Relaxed structures from a DFT study of N on O's site in amorphous In-Ga-Zn oxide (In:Ga:Zn = 1:2:1)

They can include metastable forms and reference structures, such as a clean host or a free molecule. Learned potentials proposed many of the starting structures, and made any amorphous part.

A periodic cell (Ga36In18NO98Zn18, charge -1), relaxed in HSE06:
171
Lattice="12.8074 0 0 0 12.8074 0 0 0 12.8074" pbc="T T T"
O 11.597 10.211 0.141
O 2.731 12.104 0.074
O 10.186 0.048 0.174
O 8.573 2.506 0.318
Ga 1.154 5.831 0.34
O 4.151 8.217 0.504
Zn 5.84 9.386 0.539
In 4.696 6.1 0.647
Ga 8.454 12.121 0.558
O 6.919 6.477 0.737
Ga 10.94 5.75 0.78
O 8.695 10.273 0.773
O 5.642 11.357 0.791
O 0.409 12.707 0.766
O 2.535 2.039 0.859
O 10.885 7.59 1.047
O 1.3 9.447 1.026
O 5.629 1.55 1.181
Zn 11.778 1.148 1.361
O 12.603 5.428 1.513
O 2.543 6.201 1.478
Ga 2.086 0.43 1.647
In 4.225 2.986 1.641
O 9.548 5.027 1.748
Ga 9.181 3.209 1.9
In 12.572 10.82 1.913
O 5.222 4.725 2.117
Zn 8.108 6.349 2.171
In 2.741 8.161 2.157
O 7.893 12.777 2.152
O 6.528 8.993 2.314
Ga 8.235 9.537 2.416
O 10.713 2.364 2.514
In 5.744 12.55 2.547
O 3.498 12.619 2.709
O 11.314 12.383 2.796
Ga 10.834 7.831 2.874
O 0.864 1.171 3.021
O 8.997 7.933 3.031
O 7.976 2.968 3.243
Zn 0.439 5.68 3.337
O 11.479 9.493 3.279
Zn 9.45 12.665 3.301
O 3.35 9.726 3.358
O 3.33 2.802 3.527
O 4.505 7.157 3.57
O 0.98 11.389 3.581
Ga 5.495 5.535 3.695
O 8.916 10.676 3.757
Ga 1.554 2.619 3.92
O 0.214 3.852 3.945
O 7.333 5.765 3.938
Ga 2.794 11.4 3.926
In 5.239 9.086 4.011
Ga 11.42 2.951 4.096
O 11.624 6.661 4.057
Ga 12.594 12.742 4.142
O 5.819 1.08 4.227
O 6.079 11.024 4.16
O 1.629 6.788 4.407
Ga 7.478 1.728 4.545
Zn 8.325 4.238 4.686
Ga 10.573 10.184 4.74
O 8.962 0.723 4.977
O 10.256 4.13 4.962
O 11.905 1.44 5.09
Zn 3.358 6.368 5.093
In 4.049 1.7 5.197
O 4.645 4.895 5.161
Ga 7.66 10.423 5.192
Zn 7.861 7.042 5.293
O 6.855 8.666 5.426
O 3.591 12.325 5.408
Ga 10.913 5.735 5.512
O 11.552 11.569 5.469
O 1.907 2.124 5.653
O 7.241 3.079 5.883
In 0.52 7.543 6.014
O 1.47 9.453 5.982
O 9.27 9.783 6.034
O 9.599 6.873 6.097
Zn 5.188 11.421 6.057
O 11.71 8.919 6.195
O 4.458 9.569 6.218
O 1.033 12.18 6.395
In 10.515 0.681 6.513
O 7.037 11.507 6.527
Ga 0.066 10.584 6.569
O 12.334 5.688 6.66
Ga 0.891 1.169 6.847
In 5.663 4.359 6.915
O 6.867 6.112 6.887
O 3.841 7.134 6.862
O 4.574 2.575 6.996
Ga 10.07 8.427 6.954
Ga 2.895 8.946 7.135
Zn 2.806 12.089 7.236
In 5.811 8.08 7.275
Zn 7.7 2.382 7.644
O 9.651 2.276 7.666
O 12.192 1.24 7.822
O 1.615 7.606 7.923
O 9.714 12.178 7.926
Zn 2.991 3.137 8.018
Ga 7.92 11.9 8.021
O 2.316 1.227 8.066
O 1.875 4.726 8.068
Ga 0.088 4.978 8.327
Ga 3.075 6.2 8.348
O 4.55 12.09 8.345
O 2.513 10.368 8.371
O 12.516 10.469 8.471
O 4.542 5.027 8.617
Ga 7.857 5.974 8.558
O 7.219 4.037 8.653
O 9.693 5.595 8.664
O 7.371 7.802 8.724
O 9.988 8.633 8.744
O 7.48 0.787 8.785
Zn 10.206 3.732 8.776
O 4.697 8.861 8.856
Zn 9.481 0.954 9.2
Ga 4.174 10.583 9.365
O 7.229 10.957 9.449
O 12.086 3.62 9.498
O 12.406 6.285 9.453
Ga 11.139 9.844 9.539
In 3.675 0.792 9.591
Zn 12.446 1.473 9.686
Ga 1.136 10.86 9.65
O 3.483 2.825 10.076
O 3.003 6.832 10.118
In 1.059 7.558 10.066
In 8.075 9.229 10.109
In 10.515 6.785 10.229
O 2.255 12.207 10.239
O 9.296 2.869 10.445
Zn 6.706 12.627 10.351
Ga 7.776 3.835 10.458
O 10.754 0.725 10.588
In 4.802 4.402 10.619
O 7.854 5.659 10.562
O 11.784 8.548 10.714
O 9.924 10.649 10.677
In 4.571 8.138 10.867
O 1.376 9.494 10.928
O 12.686 11.7 10.931
O 5.029 0.391 11.121
O 0.919 1.594 11.122
N 4.214 10.253 11.219
O 6.389 3.118 11.383
Ga 12.06 3.958 11.404
O 5.371 6.261 11.418
O 9.08 7.839 11.431
O 6.603 8.644 11.592
Ga 10.988 11.864 11.601
In 2.303 2.952 11.837
O 10.926 5.374 11.793
Ga 7.292 6.889 11.824
Ga 1.225 12.701 11.794
Ga 9.927 1.827 11.945
O 0.961 4.503 11.866
O 7.665 0.285 11.987
O 0.728 7.276 12.17
Ga 0.053 8.98 12.301
Ga 4.509 11.847 12.252
Zn 2.657 9.985 12.419
O 11.437 2.669 12.573
O 3.88 4.212 12.569
Ga 6.842 1.836 12.683
Zn 9.984 9.04 12.692
